Relaxed surfaces of SBe (Cc)

Miller indices refer to the conventional cell with roughly a = 11.4 Å, b = 24.2 Å, c = 11.4 Å, beta = 129.5°. A slab's termination, or an adsorbate's site, needn't be the most stable one. Unless it was free, the lattice is the bulk crystal's, which may come from another functional.

A (010) slab (40 Be and 40 S atoms), relaxed in r2SCAN with the first 36 atoms held:
80
Lattice="9.7527 0 0 -4.8042 10.3442 0 0 0 24.4158" pbc="T T F"
Be 3.75 6.869 10.647
S 2.456 1.712 10.695
S 7.338 1.727 10.659
Be 3.673 3.448 10.698
Be -1.125 3.451 10.661
S -2.394 5.173 10.675
S 2.474 5.179 10.684
Be -1.237 6.992 10.677
S 2.5 8.604 10.666
S -2.407 8.654 10.683
Be -1.171 10.268 10.684
Be 3.456 10.333 11.088
S 0.018 0 12.423
S 4.893 0.008 12.4
Be 6.104 1.728 12.415
Be 1.216 1.754 12.408
S 0.019 3.46 12.429
S 4.91 3.454 12.4
Be 1.258 5.178 12.401
Be 6.148 5.181 12.424
S 0.042 6.891 12.394
S 4.938 6.896 12.405
Be -3.534 8.593 12.371
Be 1.259 8.599 12.419
S 2.453 1.727 14.123
S 7.329 1.727 14.14
Be -1.194 3.453 14.142
Be 3.682 3.453 14.12
S -2.394 5.177 14.14
S 2.483 5.177 14.122
Be -1.154 6.898 14.136
Be 3.722 6.898 14.126
S -2.373 8.62 14.15
S 2.504 8.62 14.113
Be -1.145 10.335 14.097
Be 3.731 10.335 14.166
S -1.342 8.848 6.125
Be 2.366 10.209 6.932
S 7.24 1.69 7.088
S 2.377 5.041 7.12
Be -0.054 7.884 7.144
S 2.12 8.281 7.084
S 2.39 1.661 7.195
Be -1.246 10.329 7.37
Be 3.375 3.372 7.584
Be 3.36 6.655 7.673
Be 6.185 1.652 8.823
Be 1.461 2.109 8.936
S -0.02 3.442 8.93
S 4.926 3.412 8.935
Be 1.217 5.093 8.908
S 4.913 6.946 8.883
S 0.014 6.871 8.953
S 0.072 10.321 8.999
Be 1.219 8.575 9.059
Be 5.817 5.209 9.312
S 4.892 0.003 15.841
S 4.918 3.452 15.848
S 0.022 0.001 15.869
Be 1.257 1.726 15.907
Be 6.121 1.723 15.913
S 0.046 3.451 15.863
Be 1.285 5.17 15.906
Be 6.151 5.174 15.913
S 0.075 6.897 15.857
S 4.946 6.902 15.856
Be -3.564 8.618 15.919
Be 1.296 8.623 15.903
Be 8.227 0.002 17.201
Be -1.498 3.448 17.199
Be 3.38 3.446 17.19
Be -1.469 6.896 17.196
Be 3.402 6.895 17.191
Be -1.444 10.34 17.188
S 2.425 1.726 17.65
S 2.463 8.625 17.646
S 7.29 1.73 17.657
S 2.447 5.175 17.654
S 7.32 5.178 17.655
S -2.4 8.624 17.666

A (010) slab (40 Be and 40 S atoms), relaxed in r2SCAN:
80
Lattice="9.7527 0 0 -4.8042 10.3442 0 0 0 24.0964" pbc="T T F"
S -0.006 3.518 6.747
S 4.82 6.785 6.685
S 4.861 3.363 6.841
S -0.031 6.991 6.758
S 0.057 10.324 6.77
Be 5.745 5.173 7.215
Be 0.844 5.298 7.179
Be 0.994 8.631 7.244
Be 5.8 1.657 7.265
Be 1.596 3.161 7.775
Be 3.964 6.955 8.413
Be -1.167 3.483 8.532
Be -1.227 6.969 8.512
S -2.403 8.631 8.538
Be -1.125 10.199 8.499
S 7.391 1.703 8.565
Be 3.839 3.345 8.63
S 2.405 5.032 8.558
S -2.399 5.165 8.572
S 2.55 8.561 8.586
S 2.523 1.682 8.684
Be 3.503 10.294 8.978
Be -3.496 8.559 10.247
Be 6.133 1.687 10.349
S 0.015 3.414 10.319
Be 1.241 5.134 10.348
Be 6.195 5.17 10.327
S 0.058 6.86 10.31
S 4.959 6.864 10.293
S -4.758 10.308 10.339
S 0.116 10.312 10.298
Be 1.255 1.707 10.358
S 4.967 3.436 10.368
Be 1.298 8.557 10.363
S 7.362 1.685 12.04
Be 3.691 3.419 12.045
S 2.51 5.149 12.027
Be 3.758 6.87 12.029
S -2.342 8.585 12.041
Be -1.107 10.291 12.005
S 2.485 1.685 12.056
Be -1.185 3.419 12.051
S -2.367 5.149 12.069
Be -1.119 6.87 12.067
S 2.534 8.585 12.055
Be 3.77 10.291 12.092
Be 1.257 1.687 13.747
Be 6.131 1.707 13.738
S 0.091 3.436 13.729
Be 6.117 5.134 13.748
Be -3.579 8.557 13.733
S 4.892 3.414 13.778
Be 1.319 5.17 13.77
S 0.083 6.864 13.804
S 4.934 6.86 13.786
Be 1.38 8.559 13.849
S -4.76 10.312 13.798
S 0.118 10.308 13.757
Be -1.374 10.294 15.118
S 7.399 1.682 15.412
S 2.515 1.703 15.531
Be -1.038 3.345 15.467
S 7.281 5.032 15.538
S 2.477 5.165 15.525
S -2.327 8.561 15.51
Be 3.709 3.483 15.564
Be 3.649 6.969 15.585
S 2.473 8.631 15.558
Be 3.751 10.199 15.597
Be -0.913 6.955 15.684
Be 6.473 3.161 16.321
Be 0.924 1.657 16.831
Be 0.868 5.173 16.881
Be 5.72 5.298 16.917
Be -3.882 8.631 16.853
S -0.015 3.363 17.255
S 4.871 3.518 17.35
S 4.846 6.991 17.339
S 4.934 10.324 17.326
S -0.057 6.785 17.412

A (021) slab (80 Be and 80 S atoms), relaxed in r2SCAN with the first 64 atoms held:
160
Lattice="11.4669 0 0 1.5247 14.9707 0 0 0 27.694" pbc="T T F"
Be 1.448 9.07 11.147
S 4.709 4.228 11.185
Be 4.722 6.26 11.334
S 7.339 1.988 11.367
Be 6.799 4.021 11.466
S 11.475 14.69 11.53
Be 9.431 1.752 11.653
S 2.619 12.435 11.712
S 5.244 10.211 11.844
Be 2.095 14.473 11.836
S 7.813 7.932 12.029
Be 4.701 12.159 12.034
S 10.449 5.661 12.204
Be 7.233 9.966 12.183
S 1.614 3.405 12.338
Be 9.858 7.626 12.341
S 4.223 1.124 12.557
Be 3.604 3.159 12.676
S 8.35 13.831 12.712
Be 6.297 0.907 12.832
S 10.968 11.573 12.891
Be 10.437 13.616 13.006
S 2.109 9.315 13.065
Be 9.286 4.422 13.207
S 4.729 7.066 13.217
Be 1.594 11.374 13.205
Be 4.249 9.165 13.275
S 7.291 4.782 13.411
Be 6.821 6.854 13.505
S 9.946 2.522 13.567
S 1.081 0.276 13.735
Be 0.62 2.369 13.776
S 5.227 12.989 13.918
Be 3.147 0.044 14.013
S 7.852 10.708 14.082
S 10.458 8.439 14.242
Be 7.304 12.731 14.184
S 1.614 6.216 14.386
Be 9.926 10.514 14.373
S 4.184 3.935 14.562
Be 1.103 8.194 14.583
Be 3.646 5.99 14.704
S 6.828 1.673 14.765
Be 6.229 3.733 14.95
S 10.968 14.361 14.896
Be 8.941 1.425 15.103
S 2.113 12.12 15.099
Be 1.585 14.162 15.216
S 4.71 9.85 15.252
S 7.316 7.583 15.433
Be 4.199 11.896 15.401
Be 6.776 9.658 15.559
Be 5.659 0.396 15.793
S 1.1 3.072 15.754
Be 9.288 7.857 15.775
S 3.687 0.806 15.947
Be 1.093 5.113 15.937
Be 3.192 2.864 16.044
S 7.845 13.488 16.106
S 10.454 11.26 16.282
Be 9.945 13.311 16.378
S 1.605 9.02 16.454
S 4.215 6.743 16.62
Be 12.542 11.048 16.578
S 10.967 3.005 6.676
S 2.149 0.758 6.823
S 6.245 13.54 7.107
S 8.862 11.324 7.257
Be 1.331 2.461 7.38
S 11.447 9.07 7.374
Be 3.971 0.406 7.569
S 5.219 4.532 7.689
S 2.626 6.842 7.662
Be 9.771 1.71 7.774
S 7.779 2.253 7.841
Be 8.078 13.1 7.834
Be 10.745 10.883 7.923
S 11.954 14.821 8.012
Be 1.762 8.64 8.216
S 3.113 12.642 8.237
Be 10.64 3.967 8.336
Be 2.554 14.652 8.309
Be 7.055 4.062 8.384
Be 4.485 6.294 8.361
Be 1.455 5.526 8.528
S 8.302 8.191 8.558
Be 5.027 12.937 8.633
S 10.943 5.914 8.81
Be 10.335 8.071 8.813
Be 8.278 10.166 8.819
S 2.123 3.629 8.914
S 4.734 1.44 9.171
Be 4.241 3.485 9.182
Be 6.842 1.233 9.389
S 8.884 14.165 9.358
S 11.488 11.882 9.536
Be 10.988 13.933 9.568
S 2.655 9.624 9.696
S 5.249 7.413 9.822
Be 2.149 11.657 9.765
S 7.853 5.101 9.978
Be 7.307 7.192 10.072
S 10.496 2.895 10.153
S 1.581 0.545 10.306
Be 9.928 4.927 10.417
Be 1.12 2.586 10.542
S 5.732 13.287 10.544
Be 3.647 0.368 10.669
S 8.329 11.031 10.697
S 10.921 8.725 10.849
Be 7.817 13.088 10.814
Be 10.422 10.809 11
Be 3.696 8.805 16.74
S 6.839 4.475 16.791
S 9.454 2.226 16.95
Be 6.282 6.48 16.922
S 2.12 14.897 17.135
Be 11.478 1.936 17.178
S 4.725 12.642 17.311
S 7.323 10.378 17.474
Be 4.222 14.672 17.483
S 9.951 8.096 17.669
Be 6.804 12.438 17.681
S 1.061 5.881 17.832
Be 9.38 10.232 17.845
S 3.672 3.617 17.976
Be 12.072 7.971 17.979
Be 3.201 5.704 18.171
Be 5.697 3.86 18.29
S 10.436 14.002 18.317
Be 8.864 1.066 18.467
S 1.618 11.798 18.483
S 4.222 9.538 18.628
Be 12.537 13.815 18.668
S 6.836 7.278 18.846
Be 8.813 6.875 18.856
Be 3.699 11.584 18.867
Be 11.355 4.693 18.991
Be 2.535 2.308 19.061
Be 6.319 9.407 19.138
S 0.557 2.78 19.225
S 3.256 0.515 19.354
Be 9.258 12.656 19.424
Be 11.93 10.5 19.529
S 7.352 13.19 19.536
Be 3.072 8.283 19.707
S 9.635 5.301 19.788
S 9.964 10.815 19.753
Be 5.662 6.02 19.917
S 1.078 8.604 19.9
Be 8.302 3.785 19.972
S 3.679 6.368 20.082
Be 10.843 1.431 20.238
S 6.289 4.093 20.2
S 8.857 1.848 20.333
Be 3.541 14.207 20.323
Be 6.16 11.812 20.544
S 1.536 14.552 20.582
S 4.154 12.341 20.73
S 6.656 9.979 20.981

A (10-1) slab (80 Be and 80 S atoms), relaxed in r2SCAN with the first 54 atoms held:
160
Lattice="9.7527 0 0 0 24.2256 0 0 0 22.313" pbc="T T F"
S 2.447 0.872 10.314
Be 1.231 2.609 10.253
Be 5.858 3.013 10.317
S 2.491 4.325 10.336
S 7.368 4.348 10.328
Be 1.257 6.022 10.32
Be 6.133 6.091 10.32
S 2.492 7.764 10.328
S 7.367 7.788 10.336
Be 0.982 9.1 10.317
Be 6.108 9.504 10.253
S 7.324 11.24 10.314
Be 6.106 12.986 10.3
Be 0.928 13.388 10.341
S 2.483 14.713 10.329
S 7.35 14.722 10.335
Be 6.134 16.439 10.334
Be 1.271 16.462 10.338
S 2.483 18.178 10.334
S 7.359 18.16 10.334
Be 1.258 19.899 10.334
Be 6.148 19.877 10.338
S 2.474 21.617 10.335
S 7.359 21.625 10.329
Be 5.804 22.951 10.341
Be 1.23 23.352 10.3
Be 3.72 0.808 11.972
S 0.054 2.62 12.041
S 4.93 9.493 12.041
Be 8.596 11.305 11.972
Be 8.626 14.685 12.026
S 4.918 16.432 12.048
S 0.042 19.906 12.048
Be 3.75 21.654 12.026
S 4.935 2.584 12.055
Be 3.701 4.34 12.056
Be 8.566 4.333 12.083
S 0.05 6.048 12.055
S 4.927 6.065 12.055
Be 3.69 7.78 12.083
Be 8.578 7.773 12.056
S 0.059 9.529 12.055
S 0.04 12.974 12.055
S 4.917 12.983 12.069
Be 3.64 14.715 12.148
S 0.062 16.442 12.053
Be 3.722 18.174 12.054
Be 8.598 18.164 12.054
S 4.938 19.896 12.053
Be 8.516 21.623 12.148
S 0.041 23.355 12.069
S 4.917 23.364 12.055
Be 8.844 0.888 12.517
Be 3.967 11.224 12.517
S 7.01 0.865 6.268
S 2.134 11.248 6.268
S 2.511 4.308 6.825
S 7.41 4.321 6.804
S 2.534 7.792 6.804
S 7.387 7.804 6.825
S 2.536 14.699 6.815
S 7.366 14.696 6.823
S 2.52 18.17 6.825
S 7.396 18.169 6.825
S 2.489 21.643 6.823
S 7.412 21.639 6.815
S 2.479 0.862 6.861
S 7.355 11.251 6.861
Be 6.466 2.514 7.107
Be 1.589 9.599 7.107
Be 1.576 12.9 7.108
Be 6.452 23.438 7.108
Be 1.506 2.588 7.337
Be 6.486 6.045 7.256
Be 1.61 6.068 7.256
Be 6.383 9.525 7.337
Be 1.602 16.413 7.266
Be 6.452 16.434 7.279
Be 1.576 19.904 7.279
Be 6.478 19.925 7.266
Be 6.369 12.974 7.355
Be 1.493 23.364 7.355
Be 3.664 0.85 8.539
Be 3.703 4.321 8.501
Be 8.645 4.288 8.46
Be 3.768 7.825 8.46
Be 8.579 7.792 8.501
Be 8.54 11.263 8.539
Be 3.746 14.661 8.507
Be 8.552 14.704 8.514
Be 3.709 18.174 8.529
Be 8.585 18.164 8.529
Be 3.676 21.634 8.514
Be 8.623 21.678 8.507
S 4.942 2.569 8.599
S 9.731 2.577 8.648
S 4.922 6.041 8.608
S 0.046 6.071 8.608
S 0.066 9.543 8.599
S 4.855 9.536 8.648
S 0.053 12.965 8.577
S 0.04 16.43 8.618
S 4.906 16.452 8.626
S 0.03 19.886 8.626
S 4.916 19.908 8.618
S 4.93 23.373 8.577
S 4.857 12.953 8.68
S 9.733 23.385 8.68
S 2.436 0.856 13.729
S 7.312 11.257 13.729
S 7.313 14.688 13.737
S 2.436 21.65 13.737
Be 1.209 2.632 13.812
Be 6.251 2.594 13.776
S 2.498 4.323 13.809
S 7.363 4.357 13.816
Be 1.25 6.043 13.817
Be 6.126 6.07 13.817
S 2.487 7.756 13.816
S 7.374 7.79 13.809
Be 1.375 9.519 13.776
Be 6.086 9.481 13.812
Be 1.352 16.413 13.78
Be 6.078 16.454 13.788
S 7.383 18.144 13.811
S 2.507 18.195 13.811
Be 1.201 19.885 13.788
Be 6.228 19.925 13.78
S 7.351 0.862 13.853
S 2.474 11.251 13.853
Be 6.029 12.988 13.885
S 2.444 14.7 13.852
S 7.32 21.639 13.852
Be 1.153 23.35 13.885
Be 3.706 1.6 14.94
Be 8.582 10.513 14.94
Be 8.583 15.488 14.918
Be 3.706 20.851 14.918
Be 8.916 4.303 15.135
Be 4.045 4.42 15.136
Be 8.922 7.693 15.136
Be 4.039 7.81 15.135
Be 3.982 14.716 15.095
Be 4.062 18.075 15.137
Be 8.938 18.263 15.137
Be 8.859 21.623 15.095
Be 8.871 0.891 15.171
Be 3.994 11.222 15.171
S 0.134 2.6 15.616
S 0.124 6.009 15.606
S 5 6.104 15.606
S 5.011 9.512 15.616
S 4.947 12.969 15.625
S 5.023 16.389 15.607
S 0.147 19.949 15.607
S 0.07 23.369 15.625
S 5.047 2.709 15.66
S 0.17 9.404 15.66
S 0.172 16.558 15.686
S 5.048 19.78 15.686

A (010) slab with H added as an adsorbate (40 Be, 1 H and 40 S atoms, net moment 1 μB), relaxed in RPBE with the first 58 atoms held:
81
Lattice="9.8582 0 0 -4.8472 10.4538 0 0 0 24.2134" pbc="T T F"
S 4.873 6.834 5.432
S -0.015 3.547 5.508
S -0.018 7.064 5.515
S 0.072 10.428 5.527
S 4.925 3.39 5.593
Be 5.858 1.669 6.043
Be 5.802 5.213 5.997
Be 0.84 5.343 5.951
Be 1.008 8.72 6.022
Be 1.561 3.205 6.618
Be 4.07 7.083 7.182
S 7.468 1.724 7.346
Be -1.18 3.525 7.303
S 2.416 5.064 7.327
S -2.421 5.223 7.349
Be -1.225 7.044 7.288
S -2.411 8.721 7.315
Be -1.119 10.3 7.274
Be 3.873 3.37 7.388
S 2.595 8.661 7.36
S 2.548 1.695 7.455
Be 3.534 10.414 7.781
Be -3.514 8.654 9.04
Be 1.276 1.725 9.148
Be 6.198 1.709 9.142
S 0.019 3.447 9.11
Be 1.26 5.183 9.137
Be 6.268 5.221 9.118
S 0.072 6.933 9.105
S 5.03 6.943 9.085
S -4.799 10.419 9.129
S 0.13 10.421 9.092
S 5.018 3.473 9.152
Be 1.324 8.648 9.157
S 7.443 1.704 10.849
Be 3.734 3.455 10.849
S 2.543 5.204 10.835
Be 3.807 6.944 10.838
Be -1.106 10.403 10.815
S 2.514 1.704 10.865
Be -1.196 3.455 10.865
S -2.386 5.204 10.878
Be -1.123 6.944 10.876
S -2.353 8.678 10.851
S 2.576 8.678 10.862
Be 3.824 10.403 10.898
Be 1.269 1.709 12.571
Be 6.205 1.725 12.565
S 4.948 3.447 12.604
S 0.089 3.473 12.561
Be 1.339 5.221 12.596
Be 6.189 5.183 12.576
S 0.101 6.943 12.628
S 5.001 6.933 12.608
Be -3.605 8.648 12.557
S -4.799 10.421 12.622
S 0.13 10.419 12.584
Be 1.415 8.654 12.673
Be 3.797 0.086 14.314
S 2.49 1.732 14.323
S 7.415 1.681 14.322
S -2.391 5.187 14.321
S 2.543 5.206 14.34
Be -1.181 3.436 14.371
Be 3.718 3.472 14.396
Be -1.095 6.939 14.417
Be 3.762 6.993 14.433
S -2.274 8.729 14.377
S 2.533 8.658 14.405
Be 3.774 10.333 14.426
H 4.835 0.505 15.408
Be 5.675 1.728 15.403
Be 0.919 1.667 15.657
Be 0.95 5.122 15.653
Be 5.903 5.173 15.652
Be -3.887 8.671 15.657
S -0.022 3.402 16.137
S 4.907 3.432 16.139
S 0.115 6.877 16.111
S 5.015 6.929 16.148
S 5.004 10.394 16.161

A (010) slab (40 Be and 40 S atoms), relaxed in RPBE with the first 58 atoms held:
80
Lattice="9.8582 0 0 -4.8472 10.4538 0 0 0 24.2134" pbc="T T F"
S 4.873 6.834 5.432
S -0.015 3.547 5.508
S -0.018 7.064 5.515
S 0.072 10.428 5.527
S 4.925 3.39 5.593
Be 5.858 1.669 6.043
Be 5.802 5.213 5.997
Be 0.84 5.343 5.951
Be 1.008 8.72 6.022
Be 1.561 3.205 6.618
Be 4.07 7.083 7.182
S 7.468 1.724 7.346
Be -1.18 3.525 7.303
S 2.416 5.064 7.327
S -2.421 5.223 7.349
Be -1.225 7.044 7.288
S -2.411 8.721 7.315
Be -1.119 10.3 7.274
Be 3.873 3.37 7.388
S 2.595 8.661 7.36
S 2.548 1.695 7.455
Be 3.534 10.414 7.781
Be -3.514 8.654 9.04
Be 1.276 1.725 9.148
Be 6.198 1.709 9.142
S 0.019 3.447 9.11
Be 1.26 5.183 9.137
Be 6.268 5.221 9.118
S 0.072 6.933 9.105
S 5.03 6.943 9.085
S -4.799 10.419 9.129
S 0.13 10.421 9.092
S 5.018 3.473 9.152
Be 1.324 8.648 9.157
S 7.443 1.704 10.849
Be 3.734 3.455 10.849
S 2.543 5.204 10.835
Be 3.807 6.944 10.838
Be -1.106 10.403 10.815
S 2.514 1.704 10.865
Be -1.196 3.455 10.865
S -2.386 5.204 10.878
Be -1.123 6.944 10.876
S -2.353 8.678 10.851
S 2.576 8.678 10.862
Be 3.824 10.403 10.898
Be 1.269 1.709 12.571
Be 6.205 1.725 12.565
S 4.948 3.447 12.604
S 0.089 3.473 12.561
Be 1.339 5.221 12.596
Be 6.189 5.183 12.576
S 0.101 6.943 12.628
S 5.001 6.933 12.608
Be -3.605 8.648 12.557
S -4.799 10.421 12.622
S 0.13 10.419 12.584
Be 1.415 8.654 12.673
Be -1.395 10.415 13.933
S 7.478 1.695 14.259
Be -1.057 3.37 14.325
S 2.538 1.724 14.367
Be 3.749 3.524 14.41
S 7.345 5.063 14.386
S 2.508 5.224 14.364
Be 3.704 7.044 14.425
S -2.334 8.661 14.353
S 2.518 8.721 14.399
Be 3.809 10.301 14.439
Be -0.855 7.088 14.532
Be 6.491 3.205 15.097
Be 0.928 1.669 15.669
Be 0.874 5.214 15.717
Be -3.922 8.72 15.691
Be 5.769 5.342 15.761
S -0.004 3.39 16.12
S 4.913 3.547 16.206
S 4.911 7.063 16.198
S 5.001 10.428 16.185
S -0.054 6.835 16.283
